Relaxed surfaces of Hf3GaN (Cmcm)

Miller indices refer to the conventional cell with roughly a = 3.3 Å, b = 11.3 Å, c = 8.8 Å. A slab's termination, or an adsorbate's site, needn't be the most stable one. Unless it was free, the lattice is the bulk crystal's, which may come from another functional.

A (130) slab with H added as an adsorbate (Ga8HHf24N8), relaxed in RPBE with the first 20 atoms held:
41
Lattice="7.62 0 0 0 8.8176 0 0 0 23.7655" pbc="T T F"
Ga 2.062 6.613 6.23
Hf 7.453 4.821 6.639
Hf 4.846 6.613 6.629
Hf 7.453 8.405 6.639
N 5.329 0.01 6.832
Ga 0.94 2.204 6.829
N 5.329 4.399 6.832
Hf 3.189 0.474 7.237
Hf 3.189 3.935 7.237
Hf 5.776 2.204 7.353
Ga 0.003 6.613 8.733
Hf 2.815 6.613 9.043
Hf 5.388 4.817 9.129
Hf 5.388 8.409 9.129
N 3.146 0.024 9.427
N 3.146 4.384 9.427
Hf 0.939 0.476 9.56
Hf 0.939 3.933 9.56
Hf 3.626 2.204 9.806
Ga 6.387 2.204 10.013
Ga 5.273 6.613 11.256
Hf 0.418 6.613 11.461
Hf 3.104 4.879 11.704
Hf 3.104 8.348 11.704
N 0.894 4.434 11.838
N 0.894 8.792 11.838
Hf 6.27 0.406 12.136
Hf 6.27 4.002 12.136
Hf 1.222 2.204 12.195
Ga 4.036 2.204 12.526
Hf 5.878 6.613 13.924
Hf 0.862 4.872 14.027
Hf 0.862 8.355 14.027
N 6.344 4.424 14.429
N 6.344 8.803 14.429
Ga 3.101 6.613 14.455
Hf 4.208 0.433 14.647
Hf 6.82 2.204 14.625
Hf 4.208 3.975 14.647
Ga 1.963 2.204 14.987
H 5.016 2.204 15.603

A (130) slab with H added as an adsorbate (Ga8HHf24N8), relaxed in RPBE with the first 20 atoms held:
41
Lattice="7.62 0 0 0 8.8176 0 0 0 23.7655" pbc="T T F"
Ga 2.062 6.613 6.23
Hf 7.453 4.821 6.639
Hf 4.846 6.613 6.629
Hf 7.453 8.405 6.639
N 5.329 0.01 6.832
Ga 0.94 2.204 6.829
N 5.329 4.399 6.832
Hf 3.189 0.474 7.237
Hf 3.189 3.935 7.237
Hf 5.776 2.204 7.353
Ga 0.003 6.613 8.733
Hf 2.815 6.613 9.043
Hf 5.388 4.817 9.129
Hf 5.388 8.409 9.129
N 3.146 0.024 9.427
N 3.146 4.384 9.427
Hf 0.939 0.476 9.56
Hf 0.939 3.933 9.56
Hf 3.626 2.204 9.806
Ga 6.387 2.204 10.013
Ga 5.277 6.613 11.267
Hf 0.426 6.613 11.452
Hf 3.1 4.879 11.697
Hf 3.1 8.348 11.697
N 0.898 4.435 11.858
N 0.898 8.791 11.858
Hf 6.275 0.402 12.138
Hf 6.275 4.006 12.138
Hf 1.226 2.204 12.215
Ga 4.041 2.204 12.519
Hf 0.832 4.909 14.049
Hf 5.889 6.613 13.95
Hf 0.832 8.317 14.049
N 6.291 0.026 14.424
N 6.291 4.383 14.424
Ga 3.118 6.613 14.381
Hf 4.177 0.419 14.616
Hf 6.798 2.204 14.627
Hf 4.177 3.989 14.616
Ga 1.962 2.204 15.003
H 0.085 6.613 14.973

A (130) slab with N added as an adsorbate (Ga8Hf24N9), relaxed in RPBE with the first 20 atoms held:
41
Lattice="7.62 0 0 0 8.8176 0 0 0 23.7655" pbc="T T F"
Ga 2.062 6.613 6.23
Hf 7.453 4.821 6.639
Hf 4.846 6.613 6.629
Hf 7.453 8.405 6.639
N 5.329 0.01 6.832
Ga 0.94 2.204 6.829
N 5.329 4.399 6.832
Hf 3.189 0.474 7.237
Hf 3.189 3.935 7.237
Hf 5.776 2.204 7.353
Ga 0.003 6.613 8.733
Hf 2.815 6.613 9.043
Hf 5.388 4.817 9.129
Hf 5.388 8.409 9.129
N 3.146 0.024 9.427
N 3.146 4.384 9.427
Hf 0.939 0.476 9.56
Hf 0.939 3.933 9.56
Hf 3.626 2.204 9.806
Ga 6.387 2.204 10.013
Ga 5.279 6.613 11.267
Hf 0.437 6.613 11.463
Hf 3.101 4.877 11.669
Hf 3.101 8.349 11.669
N 0.894 4.423 11.852
N 0.895 8.803 11.852
Hf 6.278 0.396 12.119
Hf 6.278 4.013 12.119
Hf 1.248 2.205 12.175
Ga 4.083 2.204 12.536
Hf 5.882 6.613 13.907
Hf 0.866 4.853 14.043
Hf 0.866 8.374 14.044
N 6.338 4.452 14.38
Ga 3.082 6.613 14.439
N 6.338 8.775 14.38
Hf 6.717 2.205 14.686
Hf 4.254 0.458 14.783
Hf 4.253 3.95 14.783
Ga 1.815 2.205 14.963
N 4.845 2.204 15.676

A (130) slab with N added as an adsorbate (Ga8Hf24N9), relaxed in RPBE with the first 20 atoms held:
41
Lattice="7.62 0 0 0 8.8176 0 0 0 23.7655" pbc="T T F"
Ga 2.062 6.613 6.23
Hf 7.453 4.821 6.639
Hf 4.846 6.613 6.629
Hf 7.453 8.405 6.639
N 5.329 0.01 6.832
Ga 0.94 2.204 6.829
N 5.329 4.399 6.832
Hf 3.189 0.474 7.237
Hf 3.189 3.935 7.237
Hf 5.776 2.204 7.353
Ga 0.003 6.613 8.733
Hf 2.815 6.613 9.043
Hf 5.388 4.817 9.129
Hf 5.388 8.409 9.129
N 3.146 0.024 9.427
N 3.146 4.384 9.427
Hf 0.939 0.476 9.56
Hf 0.939 3.933 9.56
Hf 3.626 2.204 9.806
Ga 6.387 2.204 10.013
Hf 0.464 6.613 11.442
Ga 5.307 6.613 11.363
Hf 3.108 4.861 11.674
Hf 3.108 8.365 11.674
N 0.913 4.431 11.867
N 0.913 8.796 11.867
Hf 6.319 0.406 12.141
Hf 6.319 4.002 12.141
Hf 1.271 2.204 12.216
Ga 4.084 2.204 12.488
Hf 0.934 4.808 14.127
Ga 3.307 6.613 14.095
Hf 6.083 6.613 14.149
Hf 0.934 8.418 14.127
N 6.31 0.094 14.388
N 6.31 4.315 14.388
Hf 4.192 0.459 14.603
Hf 4.192 3.95 14.603
Hf 6.802 2.204 14.678
N 0.398 6.613 14.898
Ga 1.975 2.204 15.122

A (130) slab with Cl added as an adsorbate (ClGa8Hf24N8), relaxed in RPBE with the first 20 atoms held:
41
Lattice="7.62 0 0 0 8.8176 0 0 0 23.7655" pbc="T T F"
Ga 2.062 6.613 6.23
Hf 7.453 4.821 6.639
Hf 4.846 6.613 6.629
Hf 7.453 8.405 6.639
N 5.329 0.01 6.832
Ga 0.94 2.204 6.829
N 5.329 4.399 6.832
Hf 3.189 0.474 7.237
Hf 3.189 3.935 7.237
Hf 5.776 2.204 7.353
Ga 0.003 6.613 8.733
Hf 2.815 6.613 9.043
Hf 5.388 4.817 9.129
Hf 5.388 8.409 9.129
N 3.146 0.024 9.427
N 3.146 4.384 9.427
Hf 0.939 0.476 9.56
Hf 0.939 3.933 9.56
Hf 3.626 2.204 9.806
Ga 6.387 2.204 10.013
Ga 5.268 6.613 11.255
Hf 0.417 6.613 11.457
Hf 3.102 4.873 11.699
Hf 3.102 8.353 11.699
N 0.886 4.434 11.831
N 0.886 8.793 11.831
Hf 6.263 0.406 12.134
Hf 6.263 4.003 12.134
Hf 1.207 2.204 12.165
Ga 4.026 2.204 12.584
Hf 5.886 6.613 13.913
Hf 0.863 4.863 14.018
Hf 0.863 8.364 14.018
N 6.348 4.431 14.416
Ga 3.099 6.613 14.433
N 6.348 8.796 14.416
Hf 6.831 2.204 14.638
Hf 4.205 0.386 14.687
Hf 4.205 4.023 14.687
Ga 1.952 2.204 14.93
Cl 5.115 2.205 16.608

A (130) slab with Cl added as an adsorbate (ClGa8Hf24N8), relaxed in RPBE with the first 20 atoms held:
41
Lattice="7.62 0 0 0 8.8176 0 0 0 23.7655" pbc="T T F"
Ga 2.062 6.613 6.23
Hf 7.453 4.821 6.639
Hf 4.846 6.613 6.629
Hf 7.453 8.405 6.639
N 5.329 0.01 6.832
Ga 0.94 2.204 6.829
N 5.329 4.399 6.832
Hf 3.189 0.474 7.237
Hf 3.189 3.935 7.237
Hf 5.776 2.204 7.353
Ga 0.003 6.613 8.733
Hf 2.815 6.613 9.043
Hf 5.388 4.817 9.129
Hf 5.388 8.409 9.129
N 3.146 0.024 9.427
N 3.146 4.384 9.427
Hf 0.939 0.476 9.56
Hf 0.939 3.933 9.56
Hf 3.626 2.204 9.806
Ga 6.387 2.204 10.013
Ga 5.292 6.613 11.288
Hf 0.441 6.613 11.495
Hf 3.102 4.868 11.684
Hf 3.102 8.358 11.684
N 0.905 4.43 11.867
N 0.905 8.797 11.867
Hf 6.294 0.403 12.129
Hf 6.294 4.006 12.129
Hf 1.249 2.205 12.221
Ga 4.069 2.204 12.498
Hf 5.911 6.613 14.003
Hf 0.854 4.863 14.083
Hf 0.854 8.364 14.082
Ga 3.148 6.613 14.222
N 6.276 0.057 14.388
N 6.276 4.352 14.388
Hf 4.166 0.433 14.592
Hf 6.788 2.204 14.619
Hf 4.167 3.976 14.592
Ga 1.945 2.205 15.039
Cl 0.045 6.614 15.996

A (130) slab with OH added as an adsorbate (Ga8HHf24N8O), relaxed in RPBE with the first 20 atoms held:
42
Lattice="7.62 0 0 0 8.8176 0 0 0 23.7655" pbc="T T F"
Ga 2.062 6.613 6.23
Hf 7.453 4.821 6.639
Hf 4.846 6.613 6.629
Hf 7.453 8.405 6.639
N 5.329 0.01 6.832
Ga 0.94 2.204 6.829
N 5.329 4.399 6.832
Hf 3.189 0.474 7.237
Hf 3.189 3.935 7.237
Hf 5.776 2.204 7.353
Ga 0.003 6.613 8.733
Hf 2.815 6.613 9.043
Hf 5.388 4.817 9.129
Hf 5.388 8.409 9.129
N 3.146 0.024 9.427
N 3.146 4.384 9.427
Hf 0.939 0.476 9.56
Hf 0.939 3.933 9.56
Hf 3.626 2.204 9.806
Ga 6.387 2.204 10.013
Ga 5.272 6.613 11.259
Hf 0.412 6.613 11.46
Hf 3.103 4.881 11.7
Hf 3.103 8.346 11.7
N 0.89 4.436 11.829
N 0.89 8.79 11.829
Hf 6.265 0.417 12.142
Hf 6.265 3.992 12.142
Hf 1.204 2.204 12.172
Ga 4.016 2.204 12.557
Hf 5.893 6.613 13.916
Hf 0.879 4.869 14.021
Hf 0.879 8.358 14.021
N 6.361 4.432 14.42
N 6.361 8.794 14.42
Ga 3.115 6.613 14.465
Hf 6.859 2.204 14.638
Hf 4.22 0.419 14.672
Hf 4.22 3.99 14.671
Ga 1.952 2.204 14.943
O 5.104 2.203 15.996
H 5.06 2.204 16.964

A (130) slab with OH added as an adsorbate (Ga8HHf24N8O), relaxed in RPBE with the first 20 atoms held:
42
Lattice="7.62 0 0 0 8.8176 0 0 0 23.7655" pbc="T T F"
Ga 2.062 6.613 6.23
Hf 7.453 4.821 6.639
Hf 4.846 6.613 6.629
Hf 7.453 8.405 6.639
N 5.329 0.01 6.832
Ga 0.94 2.204 6.829
N 5.329 4.399 6.832
Hf 3.189 0.474 7.237
Hf 3.189 3.935 7.237
Hf 5.776 2.204 7.353
Ga 0.003 6.613 8.733
Hf 2.815 6.613 9.043
Hf 5.388 4.817 9.129
Hf 5.388 8.409 9.129
N 3.146 0.024 9.427
N 3.146 4.384 9.427
Hf 0.939 0.476 9.56
Hf 0.939 3.933 9.56
Hf 3.626 2.204 9.806
Ga 6.387 2.204 10.013
Ga 5.28 6.613 11.277
Hf 0.429 6.613 11.479
Hf 3.094 4.87 11.689
Hf 3.094 8.356 11.689
N 0.901 4.429 11.87
N 0.902 8.797 11.869
Hf 6.289 0.398 12.132
Hf 6.288 4.011 12.132
Hf 1.24 2.205 12.231
Ga 4.063 2.204 12.499
Hf 5.908 6.614 13.977
Hf 0.846 4.883 14.083
Hf 0.847 8.344 14.081
Ga 3.158 6.612 14.262
N 6.264 0.064 14.406
N 6.264 4.344 14.405
Hf 4.158 0.424 14.593
Hf 6.786 2.204 14.62
Hf 4.157 3.983 14.595
Ga 1.94 2.202 15.038
O 0.052 6.614 15.359
H 0.025 6.621 16.33

A (130) slab with OH added as an adsorbate (Ga8HHf24N8O), relaxed in RPBE with the first 20 atoms held:
42
Lattice="7.62 0 0 0 8.8176 0 0 0 23.7655" pbc="T T F"
Ga 2.062 6.613 6.23
Hf 7.453 4.821 6.639
Hf 4.846 6.613 6.629
Hf 7.453 8.405 6.639
N 5.329 0.01 6.832
Ga 0.94 2.204 6.829
N 5.329 4.399 6.832
Hf 3.189 0.474 7.237
Hf 3.189 3.935 7.237
Hf 5.776 2.204 7.353
Ga 0.003 6.613 8.733
Hf 2.815 6.613 9.043
Hf 5.388 4.817 9.129
Hf 5.388 8.409 9.129
N 3.146 0.024 9.427
N 3.146 4.384 9.427
Hf 0.939 0.476 9.56
Hf 0.939 3.933 9.56
Hf 3.626 2.204 9.806
Ga 6.387 2.204 10.013
Ga 5.269 6.619 11.265
Hf 0.426 6.617 11.456
Hf 3.107 4.863 11.686
Hf 3.085 8.343 11.661
N 0.891 4.439 11.829
N 0.889 8.811 11.846
Hf 6.271 0.402 12.134
Hf 6.267 3.994 12.132
Hf 1.212 2.216 12.188
Ga 4.024 2.134 12.615
Hf 5.909 6.611 13.912
Hf 0.864 4.891 14.015
Hf 0.849 8.37 14.025
N 6.336 4.439 14.429
Ga 3.11 6.643 14.353
N 6.355 8.812 14.407
Hf 6.801 2.237 14.612
Hf 4.187 4.032 14.6
Hf 4.276 0.399 15.034
Ga 1.964 2.227 14.985
O 4.388 0.198 16.971
H 3.93 0.409 17.792
